Relaxed structures from a DFT study of K on C's site in SiC (P63mc)

They can include metastable forms and reference structures, such as a clean host or a free molecule. Learned potentials proposed many of the starting structures, and made any amorphous part.

A periodic cell (C47KSi48, charge -3), relaxed in r2SCAN:
96
Lattice="0 0 10.0772 9.2335 5.3309 0 0 10.6619 0" pbc="T T T"
Si 0.001 5.348 0.001
Si 3.09 5.352 0.018
Si 1.544 8.017 0
Si 6.147 10.684 0.017
Si 7.698 13.35 0.004
C 4.531 2.622 1.831
C 6.153 5.37 1.819
C 4.704 7.956 1.833
C 3.079 10.708 1.82
C 1.56 2.746 1.86
C 0.002 5.316 1.883
C 3.11 5.332 1.897
C 1.564 7.896 1.864
C 7.669 8.076 1.851
C 6.115 10.662 1.894
C 7.675 13.229 1.867
K 0.009 9.874 2.265
Si 9.228 7.218 2.399
Si 3.027 1.768 2.478
Si 4.631 4.378 2.526
Si 1.563 4.478 2.506
Si 0.002 7.061 2.511
Si 3.153 7.117 2.532
Si 6.203 7.097 2.476
Si 4.594 9.71 2.53
Si 7.665 9.806 2.501
Si 6.078 12.447 2.531
Si 6.885 3.989 2.808
Si 2.354 9.321 2.815
C 3.062 1.771 4.391
C 4.575 4.443 4.434
C 1.53 4.454 4.398
C 0.003 7.114 4.416
C 3.093 7.074 4.439
C 6.169 7.102 4.389
C 9.23 7.115 4.367
C 4.659 9.779 4.437
C 7.698 9.787 4.396
C 6.141 12.41 4.435
C 7.654 4.419 4.451
C 1.573 9.75 4.455
Si 1.525 2.674 5
Si 4.606 2.663 5.032
Si 0 5.333 5.031
Si 9.228 5.336 5.004
Si 4.629 7.997 5.032
Si 7.71 8.004 5
Si 3.061 5.32 5.065
Si 6.125 5.334 5.059
Si 1.554 7.976 5.081
Si 3.111 10.665 5.061
Si 6.173 10.658 5.065
Si 7.681 13.307 5.076
C 1.532 2.688 6.885
C 4.605 2.667 6.921
C 3.062 5.339 6.942
C 6.131 5.334 6.921
C 9.229 5.344 6.893
C 1.545 7.998 6.948
C 4.625 7.999 6.92
C 7.695 8.021 6.883
C 3.091 10.667 6.925
C 6.165 10.673 6.942
C 9.229 10.677 6.922
C 7.689 13.326 6.943
Si 1.557 0.919 7.508
Si 3.075 3.564 7.545
Si 6.148 3.559 7.546
Si 7.673 6.253 7.49
Si 3.086 8.892 7.547
Si 6.162 8.896 7.547
Si 9.231 8.898 7.527
Si 1.533 6.23 7.577
Si 4.608 6.23 7.558
Si 0.005 8.894 7.556
Si 4.625 11.561 7.557
Si 7.701 11.557 7.576
C 1.596 0.967 9.361
C 0.004 3.573 9.43
C 3.084 3.594 9.427
C 6.152 3.567 9.442
C 4.614 6.234 9.435
C 7.647 6.29 9.357
C 3.092 8.901 9.442
C 6.156 8.924 9.427
C 4.627 11.565 9.432
C 1.54 6.232 9.458
C 0.008 8.943 9.46
C 7.7 11.566 9.458
Si 0.003 0.191 9.941
Si 6.167 5.354 10.049
Si 3.074 10.689 10.05
Si 1.563 2.706 10.057
Si 4.594 2.671 10.061
Si 4.642 8.003 10.061
Si 7.674 8.034 10.051

A periodic cell (C47KSi48, charge -1), relaxed in r2SCAN:
96
Lattice="0 0 10.0772 9.2335 5.3309 0 0 10.6619 0" pbc="T T T"
Si 4.588 2.649 0.012
Si 1.502 2.652 0.032
Si 3.042 5.319 0.026
Si 3.048 10.635 0.033
Si 6.127 10.637 0.026
C 6.07 5.321 1.847
C 4.69 7.945 1.843
C 1.497 7.974 1.833
C 7.656 7.976 1.833
C 9.225 10.748 1.845
C 7.641 13.257 1.848
C 1.608 2.732 1.889
C 4.627 2.672 1.892
C 3.058 5.359 1.903
C 6.169 10.632 1.903
C 3.171 10.687 1.89
K 0.691 0.399 2.322
Si 7.552 4.359 2.327
Si 4.562 4.442 2.511
Si 1.496 4.503 2.549
Si 3.12 7.149 2.542
Si 6.181 7.083 2.485
Si 4.647 9.705 2.547
Si 7.746 9.791 2.54
Si 6.126 12.392 2.511
Si 3.118 12.461 2.528
Si 9.223 12.471 2.486
Si 9.214 8.051 2.83
Si 2.346 9.283 2.831
C 7.724 4.459 4.293
C 3.073 1.773 4.434
C 4.618 4.431 4.404
C 0.006 7.118 4.394
C 3.096 7.066 4.449
C 6.168 7.106 4.394
C 7.669 9.808 4.447
C 6.148 12.443 4.404
C 1.56 4.466 4.455
C 9.232 7.16 4.474
C 1.583 9.746 4.475
C 4.647 9.777 4.454
Si 0.005 0.003 5.023
Si 6.165 5.329 4.98
Si 4.623 7.987 5.039
Si 9.231 10.67 5.039
Si 4.619 13.327 5.039
Si 7.698 13.335 4.98
Si 1.557 2.687 5.098
Si 3.096 5.316 5.074
Si 1.552 7.959 5.074
Si 7.669 8.025 5.074
Si 3.106 10.666 5.098
Si 6.152 10.683 5.072
C 4.6 2.655 6.929
C 6.141 5.314 6.879
C 9.207 5.316 6.909
C 1.533 7.97 6.941
C 4.607 7.986 6.93
C 7.669 8.005 6.94
C 6.13 10.667 6.95
C 9.22 10.658 6.929
C 7.673 13.323 6.878
C 1.531 2.652 6.978
C 3.07 5.305 6.951
C 3.062 10.66 6.978
Si 6.141 3.544 7.535
Si 4.6 6.204 7.546
Si 7.654 6.218 7.514
Si 7.674 11.542 7.545
Si 9.211 14.181 7.514
Si 1.5 0.866 7.598
Si 3.071 3.541 7.592
Si 1.531 6.196 7.571
Si 3.068 8.87 7.574
Si 6.132 8.888 7.571
Si 9.216 8.883 7.574
Si 4.602 11.549 7.591
C 6.128 3.537 9.434
C 1.519 6.201 9.446
C 4.566 6.198 9.427
C 7.595 6.219 9.383
C 6.13 8.878 9.446
C 7.652 11.516 9.426
C 9.182 14.129 9.382
C 3.053 3.531 9.472
C 3.059 8.866 9.462
C 9.21 8.878 9.462
C 1.432 11.488 9.534
C 4.583 11.539 9.472
Si 9.013 5.203 9.961
Si 6.082 5.324 10.047
Si 7.652 13.266 10.047
Si 1.51 7.978 10.067
Si 4.612 7.967 10.074
Si 7.666 7.982 10.065
Si 9.207 10.672 10.075

A periodic cell (C47KSi48, charge -1, atomic moments summing to 1 μB), relaxed in r2SCAN:
96
Lattice="0 0 10.0772 9.2335 5.3309 0 0 10.6619 0" pbc="T T T"
Si 1.515 2.65 0.014
Si 4.598 2.655 0.008
Si 3.054 5.32 0.011
Si 3.053 10.648 0.014
Si 6.135 10.646 0.011
C 1.518 7.949 1.846
C 7.641 8.001 1.844
C 1.596 2.735 1.89
C 3.067 5.334 1.89
C 6.074 5.32 1.863
C 4.664 7.956 1.86
C 3.171 10.672 1.892
C 6.16 10.653 1.891
C 9.224 10.728 1.857
C 4.619 13.327 1.89
C 7.645 13.263 1.863
K 0.692 11.06 2.318
Si 7.591 4.383 2.402
Si 4.582 4.434 2.513
Si 1.515 4.507 2.536
Si 3.114 7.092 2.522
Si 6.168 7.074 2.499
Si 4.671 9.725 2.535
Si 7.708 9.809 2.524
Si 6.133 12.413 2.514
Si 3.113 12.457 2.533
Si 9.211 12.468 2.499
Si 9.204 8.003 2.808
Si 2.297 9.302 2.808
C 3.067 1.77 4.434
C 4.606 4.43 4.407
C 7.681 4.434 4.374
C 1.544 4.46 4.44
C 3.084 7.075 4.43
C 6.16 7.097 4.404
C 4.634 9.768 4.439
C 7.668 9.796 4.431
C 6.14 12.436 4.407
C 9.227 12.447 4.404
C 9.226 7.157 4.465
C 1.579 9.741 4.466
Si 4.616 2.664 5.042
Si 6.152 5.311 5.012
Si 9.213 5.319 5.024
Si 4.62 7.982 5.04
Si 9.223 10.67 5.04
Si 7.676 13.333 5.012
Si 1.55 2.684 5.093
Si 3.086 5.316 5.06
Si 1.542 7.956 5.075
Si 7.663 8.019 5.074
Si 3.1 10.661 5.093
Si 6.146 10.677 5.06
C 4.6 2.656 6.93
C 3.068 5.311 6.939
C 6.13 5.317 6.897
C 9.216 5.32 6.907
C 1.537 7.971 6.935
C 4.606 7.985 6.929
C 7.672 8.006 6.935
C 6.133 10.662 6.939
C 9.218 10.657 6.929
C 7.67 13.311 6.898
C 1.53 2.659 6.962
C 3.068 10.656 6.962
Si 6.144 3.547 7.545
Si 7.654 6.217 7.517
Si 9.211 14.181 7.518
Si 1.517 0.875 7.588
Si 3.07 3.544 7.583
Si 1.529 6.199 7.568
Si 4.601 6.206 7.556
Si 3.069 8.872 7.569
Si 6.134 8.886 7.568
Si 9.218 8.882 7.569
Si 4.604 11.548 7.584
Si 7.676 11.542 7.555
C 6.136 3.542 9.442
C 1.524 6.202 9.446
C 4.579 6.205 9.438
C 7.605 6.23 9.375
C 6.132 8.881 9.446
C 7.663 11.525 9.437
C 9.198 14.134 9.376
C 3.061 3.539 9.465
C 3.063 8.871 9.461
C 9.215 8.878 9.461
C 1.481 11.516 9.485
C 4.595 11.543 9.466
Si 9.06 5.232 9.973
Si 6.109 5.327 10.063
Si 1.512 7.982 10.06
Si 4.611 7.973 10.074
Si 7.668 7.98 10.06
Si 9.211 10.669 10.074
Si 7.668 13.289 10.063

A periodic cell (C47KSi48, charge +1), relaxed in r2SCAN:
96
Lattice="0 0 10.0772 9.2335 5.3309 0 0 10.6619 0" pbc="T T T"
Si 1.553 2.686 0.018
Si 4.61 2.662 0.011
Si 0.013 5.344 0.025
Si 3.075 5.351 0.029
Si 1.549 8.036 0.01
Si 4.635 8.002 0.024
Si 7.734 7.986 0.009
Si 6.171 10.65 0.029
Si 3.103 10.664 0.018
K 8.641 15.649 1.313
C 1.599 2.722 1.904
C 4.591 2.651 1.862
C 0.021 5.345 1.904
C 3.068 5.373 1.904
C 6.107 5.357 1.856
C 7.784 7.913 1.913
C 4.639 8.007 1.903
C 1.514 8.116 1.914
C 6.185 10.632 1.904
C 3.155 10.687 1.904
C 7.694 13.272 1.857
Si 3.11 1.796 2.519
Si 4.609 4.42 2.544
Si 1.559 4.49 2.531
Si 3.084 7.147 2.529
Si 6.179 7.091 2.53
Si 4.668 9.767 2.53
Si 7.733 9.758 2.529
Si 6.132 12.444 2.545
Si 9.231 12.467 2.53
Si 0.177 1.84 2.677
Si 1.683 9.894 2.679
Si 6.931 4.002 2.866
C 3.087 1.782 4.421
C 1.544 4.46 4.422
C 4.582 4.455 4.442
C 0.008 7.12 4.427
C 3.089 7.12 4.418
C 6.17 7.108 4.426
C 4.634 9.768 4.422
C 7.711 9.777 4.418
C 6.149 12.402 4.443
C 0.03 1.81 4.524
C 7.683 4.435 4.506
C 1.582 9.782 4.525
Si 0.013 0.007 5.04
Si 4.626 2.671 5.05
Si 0.01 5.337 5.045
Si 1.563 7.983 5.047
Si 4.628 8.001 5.045
Si 7.696 8.023 5.046
Si 1.581 2.705 5.065
Si 6.117 5.342 5.072
Si 3.066 5.351 5.06
Si 6.168 10.641 5.06
Si 3.133 10.678 5.065
Si 7.685 13.287 5.073
C 1.571 2.709 6.934
C 4.626 2.671 6.943
C 0.011 5.335 6.938
C 3.074 5.349 6.948
C 6.118 5.335 6.931
C 1.573 7.977 6.917
C 4.626 8.004 6.938
C 7.695 8.035 6.917
C 6.17 10.649 6.948
C 3.131 10.667 6.934
C 7.679 13.292 6.932
C 0.009 0.005 7.038
Si 1.679 0.969 7.505
Si 7.585 6.294 7.486
Si 0.01 8.752 7.486
Si 0.014 3.568 7.571
Si 3.106 3.587 7.582
Si 6.157 3.554 7.564
Si 1.547 6.216 7.587
Si 4.594 6.239 7.576
Si 3.097 8.889 7.571
Si 6.157 8.893 7.586
Si 7.7 11.52 7.577
Si 4.66 11.558 7.582
Si 0.033 0.019 9.043
C 7.672 6.243 9.349
C 0.009 8.854 9.349
C 1.587 0.916 9.416
C 6.158 3.555 9.448
C 0.021 3.563 9.464
C 3.087 3.575 9.466
C 1.542 6.247 9.481
C 4.605 6.237 9.458
C 3.095 8.898 9.464
C 6.182 8.873 9.48
C 4.64 11.547 9.466
C 7.704 11.531 9.459
Si 6.12 5.333 10.052
Si 7.679 13.295 10.053

A periodic cell (C47KSi48, charge +3), relaxed in r2SCAN:
96
Lattice="0 0 10.0772 9.2335 5.3309 0 0 10.6619 0" pbc="T T T"
Si 4.604 2.659 0.005
Si -0.001 5.345 0.005
Si 3.077 5.332 0
Si 4.628 7.99 0.005
Si 6.155 10.662 0.001
K 0.008 0.005 1.616
C 1.566 2.673 1.875
C 4.598 2.655 1.889
C 3.074 5.333 1.885
C 6.133 5.347 1.875
C 1.527 7.967 1.872
C 4.631 7.986 1.889
C 7.664 8.002 1.872
C 3.097 10.683 1.874
C 6.154 10.657 1.885
C 9.231 10.68 1.889
C 7.697 13.3 1.876
Si 3.077 1.777 2.538
Si 4.572 4.423 2.527
Si 1.54 4.485 2.528
Si 3.107 7.081 2.528
Si 6.152 7.108 2.538
Si 4.653 9.755 2.529
Si 7.686 9.812 2.528
Si 6.115 12.409 2.527
Si 9.231 12.436 2.539
Si 7.137 4.121 2.76
Si 9.23 7.755 2.76
Si 2.098 9.447 2.759
C 3.076 1.776 4.425
C 4.605 4.441 4.417
C 1.541 4.451 4.419
C -0.001 7.109 4.424
C 3.083 7.098 4.417
C 6.156 7.107 4.424
C 4.626 9.772 4.419
C 7.688 9.783 4.417
C 6.149 12.43 4.417
C 0.001 1.802 4.471
C 7.667 4.427 4.471
C 1.561 9.761 4.471
Si -0.001 0 5.022
Si -0.001 5.329 5.05
Si 4.614 7.997 5.05
Si 1.576 2.695 5.071
Si 4.618 2.666 5.05
Si 3.076 5.33 5.059
Si 6.109 5.349 5.071
Si 1.548 7.951 5.069
Si 7.659 8.027 5.069
Si 3.122 10.678 5.071
Si 6.154 10.661 5.059
Si 7.686 13.278 5.071
C 1.55 2.695 6.93
C 4.616 2.666 6.934
C 3.075 5.329 6.939
C 6.121 5.327 6.929
C 1.558 7.97 6.929
C 4.615 7.996 6.933
C 7.681 8.027 6.929
C 3.109 10.658 6.93
C 6.153 10.661 6.94
C 9.231 10.661 6.933
C 7.673 13.3 6.93
C 9.23 5.329 7.02
Si 1.647 0.951 7.501
Si 7.586 6.282 7.5
Si -0.001 8.76 7.5
Si 6.144 3.548 7.564
Si 0 3.567 7.565
Si 3.095 3.569 7.574
Si 1.542 6.196 7.573
Si 4.594 6.227 7.573
Si 3.089 8.879 7.565
Si 6.137 8.9 7.573
Si 7.69 11.527 7.574
Si 4.638 11.559 7.575
Si 0 0.001 9.111
C 1.562 0.903 9.404
C 7.673 6.234 9.404
C 0.001 8.86 9.404
C 0.001 3.562 9.456
C 3.078 3.558 9.461
C 6.15 3.551 9.455
C 1.541 6.221 9.46
C 4.617 6.219 9.46
C 3.084 8.883 9.456
C 6.158 8.887 9.46
C 4.619 11.55 9.462
C 7.693 11.552 9.461
Si 1.534 2.68 10.06
Si 6.144 5.319 10.059
Si 1.553 7.994 10.059
Si 7.698 8.011 10.059
Si 3.087 10.652 10.06
Si 7.678 13.325 10.059

A periodic cell (C47KSi48, charge -2, atomic moments summing to 0.5 μB), relaxed in r2SCAN:
96
Lattice="0 0 10.0772 9.2335 5.3309 0 0 10.6619 0" pbc="T T T"
Si -0.001 5.344 0.002
Si 3.086 5.349 0.019
Si 1.539 8.014 0.009
Si 6.145 10.679 0.017
Si 7.697 13.344 0.009
C 4.532 2.618 1.831
C 6.153 5.366 1.822
C 4.704 7.951 1.829
C 3.076 10.703 1.824
C 1.563 2.741 1.857
C 0 5.314 1.881
C 3.104 5.327 1.895
C 1.563 7.89 1.869
C 7.667 8.069 1.853
C 6.119 10.657 1.892
C 7.674 13.224 1.869
K 0.005 9.853 2.286
Si 9.23 7.22 2.398
Si 3.032 1.765 2.475
Si 4.629 4.374 2.525
Si 1.562 4.474 2.502
Si 0.001 7.055 2.512
Si 3.156 7.113 2.533
Si 6.201 7.094 2.474
Si 4.596 9.704 2.527
Si 7.664 9.803 2.5
Si 6.076 12.443 2.533
Si 6.887 3.986 2.807
Si 2.35 9.315 2.811
C 0.001 1.787 4.37
C 1.53 4.449 4.398
C 4.577 4.441 4.436
C 0.001 7.111 4.421
C 3.09 7.078 4.441
C 6.169 7.097 4.389
C 4.658 9.773 4.438
C 7.7 9.78 4.397
C 3.066 12.429 4.39
C 6.143 12.408 4.441
C 1.579 9.748 4.459
C 7.654 15.078 4.457
Si -0.001 0.013 5.009
Si 1.529 2.671 4.998
Si 4.605 2.66 5.03
Si 0.001 5.327 5.027
Si 4.63 7.991 5.028
Si 7.708 8 4.996
Si 3.061 5.32 5.056
Si 6.122 5.333 5.059
Si 1.553 7.969 5.08
Si 3.114 10.666 5.06
Si 6.174 10.652 5.055
Si 7.682 13.301 5.08
C 0 0.011 6.896
C 1.541 2.687 6.885
C 4.612 2.67 6.922
C 0.001 5.341 6.92
C 3.065 5.338 6.936
C 6.136 5.336 6.924
C 4.624 8.001 6.921
C 7.695 8.018 6.883
C 3.099 10.668 6.924
C 6.17 10.67 6.935
C 1.539 7.996 6.952
C 7.697 13.327 6.952
Si 1.559 0.918 7.505
Si 0.001 3.561 7.535
Si 3.076 3.568 7.549
Si 7.677 6.248 7.503
Si 6.162 8.898 7.548
Si 6.151 3.559 7.561
Si 1.536 6.221 7.577
Si 4.604 6.228 7.559
Si 0.002 8.904 7.578
Si 3.086 8.891 7.561
Si 4.632 11.558 7.559
Si 7.7 11.551 7.577
C 1.591 0.958 9.357
C 0.002 3.57 9.43
C 3.083 3.589 9.427
C 4.611 6.231 9.433
C 7.641 6.29 9.357
C 6.153 8.919 9.425
C 4.624 11.563 9.431
C 6.153 3.565 9.45
C 1.536 6.232 9.457
C 0.003 8.947 9.47
C 3.083 8.897 9.45
C 7.699 11.562 9.456
Si 9.231 5.524 9.952
Si 1.559 2.701 10.056
Si 4.593 2.668 10.066
Si 6.162 5.353 10.054
Si 4.64 7.999 10.064
Si 7.675 8.033 10.054
Si 3.072 10.687 10.055

A periodic cell (C47KSi48, atomic moments summing to 0.5 μB), relaxed in r2SCAN:
96
Lattice="0 0 10.0772 9.2335 5.3309 0 0 10.6619 0" pbc="T T T"
Si 1.5 2.651 0.028
Si 4.589 2.65 0.009
Si 3.049 5.314 0.009
Si 3.046 10.635 0.028
Si 6.127 10.646 0.01
C 1.525 7.951 1.846
C 7.647 8.007 1.845
C 1.596 2.737 1.899
C 4.621 2.667 1.892
C 3.076 5.339 1.89
C 6.077 5.328 1.851
C 4.667 7.96 1.861
C 3.172 10.673 1.9
C 6.165 10.657 1.891
C 9.228 10.725 1.859
C 7.653 13.26 1.851
Si 7.564 4.366 2.33
K 0.696 11.062 2.326
Si 3.115 1.798 2.539
Si 4.581 4.433 2.513
Si 1.526 4.51 2.539
Si 3.12 7.094 2.524
Si 6.173 7.088 2.499
Si 4.674 9.731 2.539
Si 7.708 9.815 2.525
Si 6.129 12.413 2.514
Si 9.225 12.463 2.499
Si 9.206 8.018 2.819
Si 2.312 9.296 2.819
C 7.722 15.119 4.299
C 3.071 1.772 4.438
C 4.617 4.431 4.404
C 1.551 4.462 4.443
C 0.004 7.115 4.399
C 3.092 7.075 4.43
C 6.165 7.107 4.399
C 4.639 9.774 4.443
C 7.672 9.801 4.431
C 6.146 12.445 4.404
C 9.232 7.164 4.47
C 1.588 9.742 4.471
Si 0.003 0.001 5.021
Si 4.617 2.665 5.046
Si 6.163 5.327 4.988
Si 4.623 7.987 5.042
Si 9.229 10.67 5.042
Si 7.696 13.334 4.988
Si 1.558 2.686 5.101
Si 3.093 5.316 5.066
Si 1.549 7.954 5.078
Si 7.664 8.025 5.077
Si 3.105 10.668 5.102
Si 6.15 10.682 5.066
C 4.6 2.656 6.933
C 3.069 5.307 6.944
C 6.143 5.314 6.884
C 1.534 7.969 6.941
C 4.606 7.988 6.928
C 7.669 8.005 6.94
C 6.129 10.666 6.944
C 9.221 10.656 6.928
C 7.674 13.324 6.884
C 9.206 15.976 6.907
C 1.528 2.65 6.977
C 3.059 10.659 6.977
Si 6.141 3.545 7.54
Si 4.601 6.207 7.543
Si 7.654 6.219 7.519
Si 7.676 11.542 7.543
Si 9.214 14.18 7.519
Si 1.498 0.864 7.598
Si 3.068 3.539 7.587
Si 1.53 6.196 7.57
Si 3.068 8.869 7.574
Si 6.132 8.888 7.57
Si 9.216 8.883 7.574
Si 4.599 11.55 7.588
C 6.129 3.538 9.438
C 1.522 6.198 9.45
C 4.571 6.202 9.427
C 7.597 6.223 9.392
C 6.129 8.881 9.45
C 7.657 11.518 9.427
C 9.188 14.128 9.392
C 1.432 0.826 9.54
C 3.051 3.528 9.47
C 3.062 8.867 9.464
C 9.21 8.879 9.463
C 4.581 11.54 9.471
Si 9.014 5.204 9.965
Si 6.085 5.324 10.049
Si 7.653 13.269 10.048
Si 1.518 7.976 10.062
Si 4.61 7.971 10.073
Si 7.666 7.988 10.062
Si 9.208 10.668 10.073

A periodic cell (C47KSi48, charge +2, atomic moments summing to 0.5 μB), relaxed in r2SCAN:
96
Lattice="0 0 10.0772 9.2335 5.3309 0 0 10.6619 0" pbc="T T T"
Si 1.546 2.682 0.013
Si 4.613 2.663 0.006
Si 0.009 5.34 0.018
Si 3.068 5.348 0.015
Si 1.546 8.031 0.004
Si 4.629 8 0.018
Si 7.728 7.985 0.004
Si 6.164 10.644 0.015
Si 3.094 10.659 0.013
K 8.652 15.654 1.301
C 1.604 2.717 1.902
C 4.615 2.665 1.878
C 0.012 5.347 1.901
C 6.095 5.336 1.873
C 3.047 5.38 1.892
C 7.777 7.904 1.909
C 4.636 7.999 1.9
C 1.502 8.114 1.91
C 6.181 10.609 1.892
C 3.151 10.694 1.902
C 7.668 13.271 1.874
Si 3.114 1.799 2.531
Si 4.551 4.449 2.525
Si 1.547 4.486 2.531
Si 6.173 7.09 2.539
Si 3.075 7.153 2.527
Si 7.734 9.747 2.528
Si 4.657 9.761 2.529
Si 6.127 12.378 2.525
Si 9.227 12.462 2.54
Si 0.175 1.845 2.68
Si 1.681 9.892 2.678
Si 6.973 4.026 2.863
C 3.089 1.784 4.427
C 1.548 4.459 4.42
C 4.6 4.453 4.424
C 0.012 7.118 4.431
C 3.091 7.12 4.414
C 6.169 7.114 4.43
C 4.633 9.773 4.419
C 7.711 9.78 4.415
C 6.155 12.418 4.425
C 0.027 1.812 4.527
C 7.686 4.437 4.501
C 1.58 9.781 4.524
Si 0.02 0.013 5.046
Si 4.625 2.67 5.047
Si 0.012 5.334 5.048
Si 1.567 7.983 5.05
Si 4.625 8.006 5.048
Si 7.696 8.028 5.05
Si 1.58 2.705 5.068
Si 3.073 5.351 5.053
Si 6.117 5.355 5.075
Si 6.169 10.647 5.053
Si 3.131 10.678 5.068
Si 7.695 13.281 5.075
C 1.57 2.709 6.935
C 4.627 2.671 6.936
C 0.009 5.333 6.938
C 3.079 5.344 6.94
C 6.119 5.332 6.928
C 1.572 7.975 6.918
C 4.623 8.003 6.938
C 7.693 8.036 6.918
C 3.131 10.667 6.935
C 6.166 10.656 6.94
C 7.677 13.293 6.928
C 0.007 0.004 7.039
Si 1.68 0.97 7.503
Si 7.579 6.297 7.485
Si 0.01 8.745 7.485
Si 0.012 3.567 7.57
Si 3.107 3.582 7.579
Si 6.154 3.553 7.558
Si 1.547 6.212 7.579
Si 4.594 6.237 7.573
Si 3.095 8.889 7.57
Si 6.153 8.895 7.579
Si 7.698 11.52 7.573
Si 4.655 11.561 7.579
Si 0.027 0.015 9.032
C 1.577 0.911 9.413
C 6.154 3.552 9.445
C 7.663 6.236 9.353
C 9.232 14.179 9.353
C 0.015 3.559 9.463
C 3.084 3.568 9.468
C 1.538 6.243 9.474
C 4.604 6.232 9.459
C 3.09 8.895 9.463
C 6.176 8.872 9.473
C 4.631 11.548 9.468
C 7.699 11.532 9.459
Si 6.117 5.323 10.045
Si 7.668 13.296 10.045

A periodic cell (C47KSi48, charge +5), relaxed in r2SCAN:
96
Lattice="0 0 10.0772 9.2335 5.3309 0 0 10.6619 0" pbc="T T T"
K 9.231 5.334 1.571
C 1.552 2.674 1.887
C 4.606 2.659 1.891
C 3.086 5.336 1.866
C 6.157 5.336 1.885
C 0.007 5.356 1.89
C 1.543 7.994 1.886
C 4.642 7.989 1.89
C 7.696 8.001 1.886
C 3.091 10.669 1.887
C 6.163 10.665 1.866
C 7.7 13.324 1.885
Si 4.557 4.425 2.527
Si 1.56 4.515 2.528
Si 3.133 7.066 2.528
Si 4.689 9.755 2.528
Si 7.685 9.842 2.527
Si 6.11 12.395 2.527
Si 3.084 1.781 2.562
Si 0.005 7.11 2.561
Si 6.16 7.111 2.561
Si 0.008 2.355 2.753
Si 2.039 9.493 2.751
Si 7.201 14.818 2.754
C 3.086 1.782 4.435
C 4.617 4.442 4.411
C 1.545 4.452 4.412
C 0.006 7.108 4.434
C 3.09 7.109 4.411
C 6.159 7.112 4.434
C 4.628 9.774 4.412
C 7.702 9.783 4.411
C 6.155 12.439 4.411
C 0.006 1.801 4.466
C 7.683 4.435 4.466
C 1.562 9.767 4.465
Si 0.007 0.003 5.041
Si 1.592 2.701 5.077
Si 4.627 2.671 5.061
Si 0.007 5.331 5.06
Si 3.085 5.335 5.056
Si 6.112 5.358 5.076
Si 1.55 7.944 5.076
Si 4.621 8.002 5.06
Si 7.655 8.032 5.077
Si 3.136 10.689 5.076
Si 6.163 10.665 5.056
Si 7.696 13.274 5.076
C 1.557 2.701 6.928
C 4.623 2.668 6.936
C 0.008 5.334 6.935
C 3.086 5.335 6.933
C 6.129 5.326 6.927
C 1.569 7.975 6.927
C 4.623 8.001 6.935
C 7.692 8.032 6.928
C 3.118 10.659 6.928
C 6.164 10.665 6.933
C 7.678 13.305 6.928
C 0.005 0.003 7.013
Si 1.665 0.96 7.499
Si 7.583 6.291 7.498
Si 0.007 8.751 7.497
Si 0.009 3.572 7.562
Si 3.104 3.574 7.57
Si 1.552 6.2 7.569
Si 4.603 6.232 7.57
Si 3.098 8.882 7.562
Si 6.146 8.903 7.57
Si 7.699 11.53 7.57
Si 4.648 11.561 7.57
Si 6.15 14.211 7.562
Si 0.009 10.665 9.076
C 1.571 0.906 9.405
C 7.681 6.235 9.404
C 0.007 8.863 9.404
C 0.009 3.569 9.453
C 3.081 3.557 9.461
C 6.153 3.551 9.452
C 1.548 6.23 9.461
C 4.63 6.222 9.461
C 3.096 8.884 9.453
C 6.17 8.886 9.461
C 4.621 11.55 9.461
C 7.703 11.559 9.461
Si 1.533 2.688 10.048
Si 6.153 5.312 10.046
Si 1.569 8.004 10.047
Si 7.717 8.018 10.047
Si 3.095 10.645 10.048
Si 7.678 13.333 10.047
Si 4.611 2.662 10.072
Si 0.009 5.349 10.072
Si 3.086 5.336 10.055
Si 4.637 7.994 10.072
Si 6.164 10.665 10.055

A periodic cell (C47KSi48, charge +4, atomic moments summing to 0.4 μB), relaxed in r2SCAN:
96
Lattice="0 0 10.0772 9.2335 5.3309 0 0 10.6619 0" pbc="T T T"
Si 9.232 10.678 0
K 9.228 5.336 1.582
C 1.556 2.674 1.878
C 4.599 2.659 1.888
C 3.075 5.337 1.874
C 6.14 5.343 1.878
C 1.529 7.979 1.877
C 4.631 7.989 1.889
C 7.673 8.003 1.877
C 3.091 10.679 1.878
C 6.154 10.662 1.875
C 9.231 10.683 1.889
C 7.693 13.314 1.88
Si 3.077 1.78 2.548
Si 4.559 4.427 2.526
Si 1.546 4.499 2.526
Si 3.114 7.076 2.527
Si 6.15 7.111 2.55
Si 4.665 9.758 2.527
Si 7.681 9.826 2.526
Si 6.108 12.403 2.525
Si 9.229 12.439 2.549
Si 7.165 4.141 2.756
Si 9.231 7.723 2.757
Si 2.064 9.47 2.754
C 3.076 1.779 4.428
C 4.607 4.443 4.413
C 1.539 4.454 4.414
C 3.081 7.105 4.413
C 6.154 7.111 4.429
C 4.623 9.774 4.415
C 7.691 9.784 4.413
C 6.146 12.436 4.413
C 9.231 12.441 4.428
C 0 1.803 4.47
C 7.67 4.431 4.469
C 1.557 9.764 4.469
Si 9.232 5.333 5.032
Si 1.58 2.7 5.073
Si 4.617 2.67 5.053
Si 3.076 5.334 5.056
Si 6.106 5.355 5.072
Si 1.544 7.948 5.073
Si 4.612 8.001 5.053
Si 7.654 8.03 5.072
Si 3.123 10.684 5.072
Si 6.155 10.665 5.056
Si 9.232 10.662 5.055
Si 7.686 13.276 5.073
C 1.55 2.7 6.928
C 4.615 2.668 6.932
C 3.076 5.334 6.935
C 6.12 5.329 6.927
C 1.558 7.974 6.928
C 4.614 8 6.933
C 7.682 8.031 6.928
C 3.11 10.659 6.927
C 6.153 10.664 6.935
C 9.231 10.664 6.934
C 7.67 13.304 6.928
C 9.23 5.333 7.015
Si 1.653 0.957 7.497
Si 7.579 6.288 7.497
Si 9.231 14.088 7.497
Si 0 3.57 7.562
Si 3.096 3.573 7.57
Si 6.141 3.551 7.561
Si 1.542 6.199 7.57
Si 4.593 6.232 7.571
Si 3.088 8.881 7.563
Si 6.136 8.902 7.57
Si 7.689 11.53 7.57
Si 4.638 11.562 7.571
Si -0.001 0.003 9.087
C 1.561 0.906 9.401
C 7.673 6.236 9.402
C 9.232 14.194 9.402
C 0 3.566 9.453
C 3.074 3.558 9.46
C 6.146 3.554 9.452
C 1.538 6.228 9.46
C 4.617 6.222 9.461
C 3.085 8.885 9.454
C 6.159 8.89 9.46
C 4.615 11.551 9.46
C 7.694 11.558 9.46
Si 1.528 2.685 10.053
Si 4.603 2.662 10.075
Si 3.075 5.335 10.065
Si 6.144 5.318 10.051
Si 1.555 8.001 10.052
Si 4.628 7.994 10.076
Si 7.702 8.016 10.052
Si 3.085 10.65 10.053
Si 6.155 10.666 10.067
Si 7.672 13.331 10.052
